Relaxed structures from a DFT study of the Pd3Si-terminated Fe2P-type Pd2Si(0001) / 7 atomic planes of N-terminated rock-salt TiN(111) / Pd3Si-terminated Fe2P-type Pd2Si(0001) junction

They can include metastable forms and reference structures, such as a clean host or a free molecule. Learned potentials proposed many of the starting structures, and made any amorphous part.

The stack (N52Pd126Si60Ti39), relaxed in r2SCAN under constraints:
277
Lattice="11.0694 0 0 -5.5347 9.5864 0 0 0 46" pbc="T T F"
Si 7.38 0 6.5
Pd 1.845 0.673 6.5
Pd 5.195 1.261 6.5
Pd 9.564 1.261 6.5
Si 1.845 3.195 6.5
Pd 7.38 3.868 6.5
Pd -0.34 4.457 6.5
Pd 4.03 4.457 6.5
Si -3.69 6.391 6.5
Pd 1.845 7.064 6.5
Pd -1.505 7.652 6.5
Pd 5.195 7.652 6.5
Si 0 0 8.287
Si 3.69 0 8.287
Pd 7.38 1.683 8.287
Pd 0.387 2.354 8.287
Pd 3.302 2.354 8.287
Si -1.845 3.195 8.287
Si 5.535 3.195 8.287
Pd 1.845 4.878 8.287
Pd -2.232 5.549 8.287
Pd 5.922 5.549 8.287
Si 0 6.391 8.287
Si 3.69 6.391 8.287
Pd -3.69 8.074 8.287
Pd 0.387 8.745 8.287
Pd 3.302 8.745 8.287
Si 7.38 0 10.074
Pd 1.845 0.673 10.074
Pd 5.195 1.261 10.074
Pd 9.564 1.261 10.074
Si 1.845 3.195 10.074
Pd 7.38 3.868 10.074
Pd -0.34 4.457 10.074
Pd 4.03 4.457 10.074
Si -3.69 6.391 10.074
Pd 1.845 7.064 10.074
Pd -1.505 7.652 10.074
Pd 5.195 7.652 10.074
Pd 1.898 4.848 11.846
Pd -2.219 5.551 11.849
Si 0.033 6.378 11.836
Pd 0.406 8.746 11.846
Si -0.007 0.02 11.885
Pd 7.354 1.692 11.859
Pd 3.284 2.336 11.864
Pd 0.365 2.375 11.886
Si 5.515 3.185 11.871
Si 9.213 3.205 11.877
Pd 5.928 5.528 11.868
Si 3.705 6.396 11.874
Pd -3.699 8.085 11.866
Pd 3.303 8.761 11.901
Si -1.842 9.579 11.872
Si 7.334 0.045 13.634
Pd -0.249 4.586 13.639
Si -3.662 6.367 13.618
Pd 1.815 6.968 13.613
Pd 5.197 7.618 13.624
Pd -1.476 7.681 13.58
Pd 1.776 0.719 13.662
Pd 5.125 1.221 13.666
Pd 9.476 1.371 13.707
Si 1.863 3.195 13.683
Pd 7.465 3.851 13.667
Pd 4.102 4.345 13.693
Si 11.015 0.026 15.322
Pd -3.639 8.098 15.334
Pd 3.233 8.666 15.316
Pd -2.199 5.621 15.401
Pd 5.98 5.582 15.433
Pd 0.447 8.673 15.388
Pd 7.266 1.708 15.497
Pd 0.327 2.454 15.464
Pd 1.938 4.746 15.528
Si 0.079 6.317 15.46
Si 3.728 6.336 15.461
Si -1.786 9.571 15.512
Pd 3.281 2.318 15.579
Si 5.491 3.235 15.613
Si 9.152 3.233 15.6
Pd 9.479 1.072 17.033
Pd 5.224 7.801 17.025
Pd 1.614 0.609 17.076
Pd 1.902 6.883 17.14
Pd -1.392 7.679 17.126
Pd 7.454 4.071 17.193
Pd 4.152 4.549 17.243
Pd -0.401 4.599 17.161
Pd 5.233 1.033 17.27
Si -3.655 6.675 17.288
Si 1.843 9.371 17.29
Si 1.882 2.911 17.702
N 3.184 2.782 18.946
N 0.562 3.413 18.85
N 1.713 8.703 18.911
N 2.488 5.714 19.038
N -0.477 6.404 19.01
N -3.487 7.047 18.987
N -1.338 9.33 19.018
N 1.233 0.49 19.111
N 9.326 1.277 19.102
N 6.271 1.988 19.07
N 8.479 4.17 19.079
N 5.453 4.901 19.058
N 4.63 7.887 19.075
Ti 5.856 0.282 19.943
Ti -0.052 1.71 19.95
Ti 8.015 2.46 19.878
Ti 4.992 3.194 19.893
Ti -0.917 4.707 19.947
Ti 4.177 6.169 19.873
Ti 1.207 6.888 19.92
Ti -1.723 7.606 19.935
Ti -4.776 8.361 19.939
Ti 2.929 0.919 19.958
Ti 7.153 5.324 19.978
Ti 3.414 9.132 20.037
Ti 2.069 4.037 20.167
N 10.609 0.018 21.286
N 7.603 0.753 21.289
N 4.588 1.503 21.261
N 1.641 2.25 21.324
N -1.306 2.975 21.289
N 6.735 3.697 21.287
N 3.779 4.454 21.296
N 0.778 5.194 21.268
N -2.185 5.905 21.262
N 5.905 6.656 21.316
N 2.927 7.413 21.286
N -0.04 8.141 21.258
N -3.021 8.844 21.281
Ti 1.196 0.534 22.482
Ti 9.31 1.25 22.47
Ti 6.354 1.964 22.458
Ti 3.349 2.708 22.481
Ti 0.381 3.466 22.486
Ti 8.445 4.193 22.463
Ti 5.41 4.938 22.471
Ti 2.479 5.732 22.487
Ti -0.462 6.354 22.453
Ti -3.392 7.147 22.47
Ti 4.64 7.893 22.477
Ti 1.635 8.62 22.455
Ti -1.332 9.375 22.459
N 5.909 0.249 23.617
N 7.181 5.429 23.624
N -1.762 7.632 23.644
N 2.963 0.995 23.679
N -0.052 1.746 23.651
N 8.01 2.481 23.654
N 5.037 3.241 23.659
N 2.056 3.944 23.681
N -0.911 4.672 23.654
N 4.201 6.181 23.678
N 1.238 6.892 23.673
N -4.719 8.389 23.654
N 3.322 9.111 23.652
Ti -0.052 8.048 24.775
Ti -1.398 2.952 24.904
Ti 7.602 0.788 24.991
Ti 4.621 1.579 24.984
Ti 1.693 2.217 24.997
Ti 6.792 3.725 25.002
Ti 3.739 4.477 25.004
Ti 0.81 5.197 25.019
Ti 5.932 6.762 24.96
Ti 2.932 7.378 24.994
Ti -2.978 8.892 25.047
Ti 10.604 0.04 25.062
Ti -2.16 5.917 25.067
N 9.294 1.223 25.84
N 6.317 2.01 25.83
N 1.28 0.512 25.871
N 3.353 2.754 25.92
N 8.455 4.198 25.865
N 2.494 5.679 25.929
N -0.47 6.371 25.901
N -3.437 7.184 25.881
N 4.606 7.916 25.862
N 0.303 3.384 26.025
N 5.502 5.04 25.954
N -1.169 9.3 25.999
N 1.454 8.676 26.09
Si 0.135 9.178 27.242
Pd 2.319 1.486 27.668
Si 0.171 2.729 27.65
Si 5.668 5.425 27.651
Pd -2.148 7.566 27.695
Pd 5.629 8.029 27.748
Pd 3.397 4.443 27.814
Pd 0.106 5.218 27.8
Pd 2.424 7.513 27.785
Pd 9.138 1.442 27.907
Pd 5.927 1.898 27.864
Pd 7.858 4.295 27.913
Si -3.482 8.864 29.336
Si 3.933 8.876 29.344
Pd 4.26 0.2 29.37
Pd 0.285 0.812 29.44
Si 3.795 2.535 29.424
Pd 0.075 7.365 29.398
Pd 7.221 0.067 29.482
Si -1.711 5.767 29.476
Si 1.934 5.792 29.48
Pd 4.215 6.491 29.548
Pd 7.106 6.514 29.505
Si 7.598 2.491 29.617
Pd -1.223 3.435 29.625
Pd 1.564 3.435 29.551
Pd 5.645 4.005 29.601
Pd 9.146 1.141 31.233
Pd -2.084 7.75 31.248
Pd 2.422 1.307 31.277
Pd 5.77 1.802 31.279
Si 0.212 2.476 31.306
Pd 7.876 4.474 31.317
Pd 0.188 5.143 31.322
Si 5.677 5.735 31.323
Pd 2.257 7.517 31.301
Pd 5.642 8.254 31.274
Si 0.147 8.909 31.257
Pd 3.485 4.43 31.36
Pd -1.292 3.345 33.038
Pd 7.181 0.145 33.053
Pd 4.26 0.183 33.075
Pd 0.193 0.83 33.082
Si 3.85 2.528 33.068
Si 7.55 2.501 33.057
Pd 1.603 3.365 33.094
Pd 5.706 4.022 33.077
Si -1.693 5.709 33.067
Si 1.98 5.732 33.105
Pd 4.232 6.56 33.088
Pd 7.155 6.575 33.074
Pd 0.114 7.259 33.095
Si -3.503 8.919 33.067
Si 3.87 8.904 33.061
Pd 2.35 1.261 34.867
Pd 9.05 1.261 34.867
Pd 5.7 1.85 34.867
Si 0.165 2.522 34.867
Pd 3.515 4.457 34.867
Pd 7.885 4.457 34.867
Pd 0.165 5.045 34.867
Si 5.7 5.718 34.867
Pd -2.019 7.652 34.867
Pd 2.35 7.652 34.867
Pd 5.7 8.241 34.867
Si 0.165 8.913 34.867
Pd 4.243 0.168 36.653
Pd 7.158 0.168 36.653
Pd 0.165 0.84 36.653
Si 3.855 2.522 36.653
Si 7.545 2.522 36.653
Pd -1.292 3.364 36.653
Pd 1.623 3.364 36.653
Pd 5.7 4.035 36.653
Si -1.68 5.718 36.653
Si 2.01 5.718 36.653
Pd 4.243 6.559 36.653
Pd 7.158 6.559 36.653
Pd 0.165 7.23 36.653
Si -3.524 8.913 36.653
Si 3.855 8.913 36.653
Pd 2.35 1.261 38.44
Pd 9.05 1.261 38.44
Pd 5.7 1.85 38.44
Si 0.165 2.522 38.44
Pd 3.515 4.457 38.44
Pd 7.885 4.457 38.44
Pd 0.165 5.045 38.44
Si 5.7 5.718 38.44
Pd -2.019 7.652 38.44
Pd 2.35 7.652 38.44
Pd 5.7 8.241 38.44
Si 0.165 8.913 38.44

The stack (N52Pd126Si60Ti39), relaxed in r2SCAN under constraints:
277
Lattice="11.0694 0 0 -5.5347 9.5864 0 0 0 46" pbc="T T F"
Si 7.38 0 6.5
Pd 1.845 0.673 6.5
Pd 5.195 1.261 6.5
Pd 9.564 1.261 6.5
Si 1.845 3.195 6.5
Pd 7.38 3.868 6.5
Pd -0.34 4.457 6.5
Pd 4.03 4.457 6.5
Si -3.69 6.391 6.5
Pd 1.845 7.064 6.5
Pd -1.505 7.652 6.5
Pd 5.195 7.652 6.5
Si 0 0 8.287
Si 3.69 0 8.287
Pd 7.38 1.683 8.287
Pd 0.387 2.354 8.287
Pd 3.302 2.354 8.287
Si -1.845 3.195 8.287
Si 5.535 3.195 8.287
Pd 1.845 4.878 8.287
Pd -2.232 5.549 8.287
Pd 5.922 5.549 8.287
Si 0 6.391 8.287
Si 3.69 6.391 8.287
Pd -3.69 8.074 8.287
Pd 0.387 8.745 8.287
Pd 3.302 8.745 8.287
Si 7.38 0 10.074
Pd 1.845 0.673 10.074
Pd 5.195 1.261 10.074
Pd 9.564 1.261 10.074
Si 1.845 3.195 10.074
Pd 7.38 3.868 10.074
Pd -0.34 4.457 10.074
Pd 4.03 4.457 10.074
Si -3.69 6.391 10.074
Pd 1.845 7.064 10.074
Pd -1.505 7.652 10.074
Pd 5.195 7.652 10.074
Si 0.001 -0.001 11.807
Pd 0.392 2.384 11.841
Pd -3.663 8.058 11.841
Pd 3.274 8.731 11.841
Pd 7.39 1.695 11.887
Pd 3.31 2.348 11.887
Si -1.836 3.206 11.908
Si 5.54 3.195 11.909
Pd 1.842 4.885 11.853
Pd 5.914 5.548 11.887
Pd -2.221 5.556 11.852
Si 0.003 6.394 11.875
Si 3.686 6.393 11.909
Pd 0.385 8.742 11.851
Si -1.84 9.585 11.903
Pd 1.765 0.634 13.581
Pd 9.651 1.2 13.575
Si 1.821 3.23 13.638
Si -3.644 6.398 13.638
Pd 5.204 7.749 13.576
Si 1.831 9.552 13.638
Pd 5.23 1.219 13.662
Pd 7.428 3.922 13.664
Pd -0.342 4.497 13.673
Pd 3.974 4.464 13.662
Pd 1.8 7.043 13.674
Pd -1.466 7.646 13.674
Si 5.544 3.202 15.312
Si 0 0.003 15.353
Pd 7.522 1.724 15.356
Pd 3.273 2.234 15.353
Pd 0.447 2.365 15.391
Pd 5.836 5.647 15.353
Pd -3.709 8.02 15.389
Pd 3.264 8.792 15.391
Pd 1.82 4.887 15.54
Pd -2.199 5.587 15.544
Pd 0.402 8.726 15.543
Si 0.012 6.4 15.641
Si 3.609 6.43 15.636
Si -1.832 9.501 15.622
Si -1.762 3.261 15.652
Pd 5.354 1.427 17.04
Pd 7.184 3.938 17.041
Pd 4.095 4.255 17.045
Pd 1.745 0.505 17.111
Pd 9.787 1.249 17.134
Pd 5.1 7.835 17.113
Si 7.496 0.287 17.324
Si 2.032 2.972 17.322
Pd -0.187 4.245 17.339
Si 7.104 6.367 17.325
Pd 1.966 7.305 17.349
Pd -1.76 7.66 17.348
N 8.041 0.705 18.946
N 6.485 6.651 18.948
N 0.023 0.035 19.028
N 2.121 2.328 18.96
N 5.108 1.504 19.117
N -0.853 2.974 19.079
N 7.271 3.709 19.123
N 4.279 4.483 19.119
N 1.263 5.19 19.141
N -1.68 5.961 19.14
N 3.449 7.403 19.077
N 0.468 8.13 19.141
N -2.546 8.912 19.068
Ti -2.105 4.21 19.913
Ti 3.002 5.689 19.923
Ti -0.848 9.382 19.934
Ti 1.7 0.511 19.951
Ti 9.854 1.263 20.026
Ti 6.795 2.025 19.982
Ti 3.889 2.764 19.999
Ti 0.818 3.517 20.006
Ti 5.978 4.911 20.006
Ti 0.011 6.431 19.982
Ti -2.903 7.192 20.024
Ti 5.124 7.942 19.963
Ti 2.141 8.575 19.994
N 6.429 0.291 21.346
N 3.421 1.041 21.306
N 0.444 1.761 21.29
N 8.529 2.479 21.318
N 5.546 3.229 21.311
N 2.567 3.972 21.341
N 7.667 5.461 21.342
N 4.721 6.181 21.315
N 1.724 6.902 21.349
N -1.248 7.67 21.326
N -4.247 8.396 21.293
N 3.846 9.135 21.292
N -0.421 4.69 21.355
Ti 0.031 0.044 22.511
Ti 8.12 0.758 22.482
Ti 5.133 1.546 22.508
Ti 2.101 2.195 22.492
Ti -0.855 2.985 22.503
Ti 7.274 3.724 22.506
Ti 4.262 4.447 22.506
Ti 1.337 5.191 22.517
Ti -1.726 5.968 22.531
Ti 6.371 6.677 22.484
Ti 3.458 7.44 22.501
Ti 0.414 8.143 22.507
Ti -2.518 8.918 22.494
N 1.728 0.566 23.703
N 9.825 1.25 23.681
N 6.818 2.002 23.667
N 3.866 2.739 23.699
N 0.859 3.474 23.697
N -2.137 4.214 23.699
N 5.966 4.989 23.7
N 2.979 5.672 23.694
N 0.02 6.424 23.672
N -2.958 7.17 23.681
N 5.135 7.909 23.663
N 2.158 8.631 23.683
N -0.821 9.395 23.681
Ti -4.172 8.446 24.804
Ti 6.459 0.239 24.962
Ti 3.408 1.018 25.006
Ti 0.467 1.756 25.04
Ti 5.55 3.286 25.039
Ti 2.567 3.916 25.029
Ti -0.507 4.669 24.983
Ti 4.632 6.14 25.009
Ti 1.687 6.936 25.037
Ti 3.832 9.112 25.039
Ti 8.517 2.512 25.069
Ti 7.637 5.498 25.084
Ti -1.273 7.679 25.113
N 8.139 0.779 25.865
N -0.846 2.949 25.893
N 7.223 3.776 25.899
N 4.251 4.451 25.943
N -1.728 5.944 25.917
N 3.408 7.392 25.862
N 0.449 8.154 25.895
N -2.504 8.923 25.932
N 5.23 1.503 26.048
N 2.143 2.25 25.958
N 1.196 5.163 25.988
N 6.373 6.851 26.041
N 5.605 9.44 26.123
Si 5.832 8.043 27.277
Si 5.854 1.718 27.679
Pd 5.87 4.196 27.702
Si 0.774 5.125 27.681
Pd -2.713 6.873 27.725
Pd 3.722 0.429 27.817
Pd 0.592 1.279 27.812
Pd 2.765 3.652 27.84
Pd -1.468 3.794 27.767
Pd 8.021 0.533 27.931
Pd 3.697 7.121 27.896
Pd 0.652 7.584 27.942
Si 9.722 1.903 29.366
Si 7.899 5.066 29.369
Pd 6.002 6.524 29.401
Pd -3.647 8.904 29.419
Si 2.326 1.718 29.508
Pd 7.464 2.764 29.47
Si 4.213 4.954 29.45
Pd -0.896 5.827 29.533
Si -1.372 8.156 29.495
Pd 4.638 9.16 29.507
Pd 5.937 0.158 29.643
Pd 4.551 2.574 29.58
Pd 0.578 3.346 29.565
Pd 2.015 5.823 29.63
Si 2.346 8.271 29.644
Pd 3.758 0.529 31.344
Pd 8.268 0.682 31.267
Pd 0.666 1.139 31.32
Si 6.056 1.877 31.331
Pd -1.654 3.675 31.296
Pd 5.974 4.381 31.299
Si 0.499 4.983 31.347
Pd -2.897 6.85 31.276
Pd 3.859 7.041 31.302
Pd 0.476 7.522 31.338
Si 6.054 8.201 31.281
Pd 2.719 3.731 31.387
Pd 6.048 0.146 33.065
Si 2.354 1.791 33.128
Si 9.727 1.836 33.091
Pd 4.593 2.647 33.114
Pd 7.492 2.693 33.104
Pd 0.508 3.325 33.115
Si 4.188 5.009 33.086
Si 7.866 5.034 33.092
Pd -0.967 5.842 33.094
Pd 1.97 5.875 33.096
Pd 6.015 6.537 33.097
Si -1.333 8.2 33.088
Si 2.364 8.234 33.076
Pd -3.573 9 33.118
Pd 4.594 9.087 33.075
Pd 3.855 0.564 34.887
Pd 8.225 0.564 34.887
Pd 0.505 1.152 34.887
Si 6.04 1.825 34.887
Pd -1.679 3.759 34.887
Pd 2.69 3.759 34.887
Pd 6.04 4.348 34.887
Si 0.505 5.02 34.887
Pd -2.845 6.955 34.887
Pd 3.855 6.955 34.887
Pd 0.505 7.543 34.887
Si 6.04 8.216 34.887
Pd 6.04 0.142 36.674
Si 2.35 1.825 36.674
Si 9.73 1.825 36.674
Pd 4.583 2.666 36.674
Pd 7.497 2.666 36.674
Pd 0.505 3.337 36.674
Si 4.195 5.02 36.674
Si 7.885 5.02 36.674
Pd -0.952 5.862 36.674
Pd 1.963 5.862 36.674
Pd 6.04 6.533 36.674
Si -1.34 8.216 36.674
Si 2.35 8.216 36.674
Pd -3.572 9.057 36.674
Pd 4.583 9.057 36.674
Pd 3.855 0.564 38.461
Pd 8.225 0.564 38.461
Pd 0.505 1.152 38.461
Si 6.04 1.825 38.461
Pd -1.679 3.759 38.461
Pd 2.69 3.759 38.461
Pd 6.04 4.348 38.461
Si 0.505 5.02 38.461
Pd -2.845 6.955 38.461
Pd 3.855 6.955 38.461
Pd 0.505 7.543 38.461
Si 6.04 8.216 38.461

The stack (N52Pd126Si60Ti39), relaxed in r2SCAN under constraints:
277
Lattice="11.0694 0 0 -5.5347 9.5864 0 0 0 46" pbc="T T F"
Si 7.38 0 6.5
Pd 1.845 0.673 6.5
Pd 5.195 1.261 6.5
Pd 9.564 1.261 6.5
Si 1.845 3.195 6.5
Pd 7.38 3.868 6.5
Pd -0.34 4.457 6.5
Pd 4.03 4.457 6.5
Si -3.69 6.391 6.5
Pd 1.845 7.064 6.5
Pd -1.505 7.652 6.5
Pd 5.195 7.652 6.5
Si 0 0 8.287
Si 3.69 0 8.287
Pd 7.38 1.683 8.287
Pd 0.387 2.354 8.287
Pd 3.302 2.354 8.287
Si -1.845 3.195 8.287
Si 5.535 3.195 8.287
Pd 1.845 4.878 8.287
Pd -2.232 5.549 8.287
Pd 5.922 5.549 8.287
Si 0 6.391 8.287
Si 3.69 6.391 8.287
Pd -3.69 8.074 8.287
Pd 0.387 8.745 8.287
Pd 3.302 8.745 8.287
Si 7.38 0 10.074
Pd 1.845 0.673 10.074
Pd 5.195 1.261 10.074
Pd 9.564 1.261 10.074
Si 1.845 3.195 10.074
Pd 7.38 3.868 10.074
Pd -0.34 4.457 10.074
Pd 4.03 4.457 10.074
Si -3.69 6.391 10.074
Pd 1.845 7.064 10.074
Pd -1.505 7.652 10.074
Pd 5.195 7.652 10.074
Pd 1.828 4.878 11.845
Pd 5.915 5.551 11.846
Si 3.698 0.017 11.911
Pd 7.4 1.66 11.869
Pd 0.409 2.352 11.881
Pd 3.324 2.371 11.855
Si -1.832 3.179 11.878
Si 5.553 3.187 11.86
Pd -2.266 5.523 11.857
Si -0.025 6.39 11.859
Si 3.678 6.391 11.872
Pd -3.671 8.089 11.876
Pd 3.302 8.739 11.853
Pd 0.372 8.75 11.863
Si -5.519 9.584 11.874
Pd 9.635 1.202 13.636
Si 1.901 3.218 13.641
Pd 7.286 3.813 13.634
Pd -0.365 4.493 13.625
Pd 3.993 4.528 13.622
Si 7.344 6.391 13.633
Pd 1.824 7.059 13.62
Pd -1.473 7.553 13.641
Pd 5.206 7.654 13.622
Si 1.834 9.539 13.641
Pd 1.975 0.71 13.684
Pd 5.215 1.289 13.675
Pd 7.487 1.561 15.411
Pd 0.447 2.455 15.386
Si -1.827 3.17 15.408
Pd 1.796 4.916 15.422
Pd -2.384 5.491 15.408
Pd 5.888 5.501 15.437
Pd -3.688 8.11 15.408
Pd 0.348 8.706 15.441
Pd 3.342 8.704 15.427
Si 0.045 0.057 15.455
Pd 3.38 2.439 15.52
Si 5.623 3.119 15.526
Si -0.118 6.376 15.493
Si 3.676 6.372 15.521
Si 3.692 0.05 15.695
Pd 9.749 1.298 17.115
Pd 7.399 3.66 17.145
Pd -0.496 4.526 17.116
Pd 1.808 0.869 17.154
Pd 5.434 1.174 17.186
Pd 3.977 4.561 17.244
Pd 1.776 7.059 17.17
Pd -1.683 7.503 17.151
Pd 5.271 7.677 17.158
Si 1.773 3.478 17.358
Si 7.164 6.17 17.364
Si 2.151 9.457 17.369
N 1.58 3.963 19.031
N 6.809 5.663 19.011
N 2.718 9.325 19.023
N -0.573 1.86 19.127
N 7.519 2.66 19.126
N 4.569 3.389 19.115
N -1.371 4.843 19.131
N 3.699 6.299 19.094
N 0.731 7.027 19.124
N 5.803 8.524 19.116
N 5.384 0.424 19.173
N 2.431 1.126 19.166
N -2.235 7.799 19.174
Ti 9.232 3.119 19.934
Ti 10.08 0.163 19.97
Ti 4.126 1.664 19.969
Ti 6.254 3.852 19.998
Ti 3.329 4.598 20.032
Ti 0.304 5.326 19.982
Ti 5.369 6.829 19.966
Ti 2.414 7.491 19.994
Ti -0.538 8.287 19.979
Ti -3.541 9.002 19.996
Ti 7.051 0.976 20.116
Ti 1.119 2.279 20.069
Ti -2.592 6.085 20.096
N 0.702 0.636 21.346
N 5.005 5.097 21.323
N 1.999 5.788 21.328
N 4.102 8.035 21.323
N 8.791 1.398 21.358
N 5.818 2.17 21.358
N 2.841 2.862 21.38
N -0.121 3.607 21.376
N 7.982 4.358 21.366
N -0.961 6.556 21.378
N -3.948 7.291 21.369
N 1.151 8.777 21.376
N -1.834 9.502 21.4
Ti 2.42 1.154 22.543
Ti -0.581 1.844 22.545
Ti 7.552 2.668 22.546
Ti 4.578 3.336 22.545
Ti 1.566 4.118 22.527
Ti 6.637 5.612 22.535
Ti 3.702 6.287 22.514
Ti 5.845 8.521 22.53
Ti 2.851 9.269 22.522
Ti 5.394 0.406 22.559
Ti -1.41 4.808 22.556
Ti 0.76 7.059 22.552
Ti -2.257 7.79 22.555
N 10.087 0.152 23.694
N 7.138 0.895 23.739
N 4.131 1.651 23.717
N 1.134 2.374 23.719
N 9.232 3.143 23.74
N 6.245 3.848 23.739
N 3.271 4.576 23.708
N 0.293 5.324 23.705
N -2.681 6.081 23.732
N 5.424 6.778 23.732
N 2.428 7.534 23.713
N -0.544 8.3 23.738
N -3.563 9.002 23.727
Ti 4.126 7.941 24.836
Ti 2.782 2.845 25.01
Ti 4.993 5.101 25.05
Ti -0.954 6.66 25.042
Ti 0.709 0.68 25.086
Ti 8.798 1.472 25.053
Ti 5.869 2.115 25.063
Ti -0.103 3.617 25.059
Ti 7.92 4.371 25.057
Ti 2.028 5.812 25.127
Ti -3.973 7.282 25.092
Ti 1.206 8.786 25.124
Ti -1.81 9.517 25.099
N 5.466 0.415 25.939
N 2.408 1.121 25.906
N -0.566 1.904 25.904
N 1.572 4.095 25.933
N 0.75 7.08 25.95
N -2.288 7.815 25.933
N 7.533 2.647 25.981
N -1.391 4.943 26.027
N 6.68 5.577 25.995
N 3.715 6.264 25.965
N 4.487 3.284 26.082
N 3.016 9.192 26.082
N 5.644 8.569 26.154
Si 4.32 9.066 27.319
Pd 6.503 1.415 27.731
Si 4.353 2.652 27.716
Si -1.229 5.35 27.717
Pd 2.007 7.511 27.762
Pd -1.257 7.941 27.812
Pd -0.978 1.8 27.932
Pd 7.557 4.402 27.875
Pd 4.303 5.144 27.856
Pd 6.614 7.444 27.864
Pd 2.236 1.368 27.971
Pd 0.964 4.213 27.973
Pd 4.249 7.303 29.437
Si -2.955 8.81 29.412
Si 0.684 8.782 29.42
Pd 8.422 0.124 29.452
Pd 4.461 0.741 29.495
Si 7.966 2.461 29.48
Si 2.475 5.69 29.524
Pd 5.74 3.363 29.615
Si 6.11 5.721 29.552
Pd -2.672 6.426 29.629
Pd 0.221 6.423 29.57
Pd -5.207 9.581 29.554
Si 0.699 2.417 29.678
Pd 2.953 3.361 29.682
Pd -1.257 3.927 29.654
Pd 2.256 1.066 31.295
Pd 6.592 1.238 31.344
Pd 9.94 1.729 31.342
Pd 2.101 7.655 31.314
Pd -1.217 8.179 31.336
Si 4.319 8.831 31.319
Si 4.385 2.404 31.367
Pd 0.973 4.376 31.381
Pd 7.657 4.359 31.423
Pd 4.353 5.073 31.376
Si -1.212 5.652 31.387
Pd 6.425 7.44 31.364
Pd 0.285 0.07 33.112
Pd 8.431 0.105 33.134
Pd 4.367 0.754 33.143
Si 0.653 2.425 33.121
Si 8.02 2.451 33.13
Pd 2.883 3.268 33.101
Pd -1.195 3.944 33.141
Si 2.483 5.63 33.129
Pd -2.66 6.488 33.145
Pd 0.262 6.492 33.136
Si -3.025 8.83 33.119
Si 0.67 8.839 33.127
Pd 5.774 3.293 33.155
Si 6.156 5.657 33.168
Pd 4.289 7.182 33.159
Pd 2.153 1.183 34.926
Pd 6.523 1.183 34.926
Pd 9.873 1.772 34.926
Si 4.338 2.444 34.926
Pd 0.988 4.379 34.926
Pd 7.688 4.379 34.926
Pd 4.338 4.967 34.926
Si -1.197 5.64 34.926
Pd 2.153 7.574 34.926
Pd 6.523 7.574 34.926
Pd -1.197 8.163 34.926
Si 4.338 8.835 34.926
Pd 0.261 0.09 36.713
Pd 8.415 0.09 36.713
Pd 4.338 0.762 36.713
Si 0.648 2.444 36.713
Si 8.028 2.444 36.713
Pd 2.881 3.286 36.713
Pd 5.795 3.286 36.713
Pd -1.197 3.957 36.713
Si 2.493 5.64 36.713
Si 6.183 5.64 36.713
Pd -2.654 6.481 36.713
Pd 0.261 6.481 36.713
Pd 4.338 7.152 36.713
Si -3.042 8.835 36.713
Si 0.648 8.835 36.713
Pd 2.153 1.183 38.499
Pd 6.523 1.183 38.499
Pd 9.873 1.772 38.499
Si 4.338 2.444 38.499
Pd 0.988 4.379 38.499
Pd 7.688 4.379 38.499
Pd 4.338 4.967 38.499
Si -1.197 5.64 38.499
Pd 2.153 7.574 38.499
Pd 6.523 7.574 38.499
Pd -1.197 8.163 38.499
Si 4.338 8.835 38.499
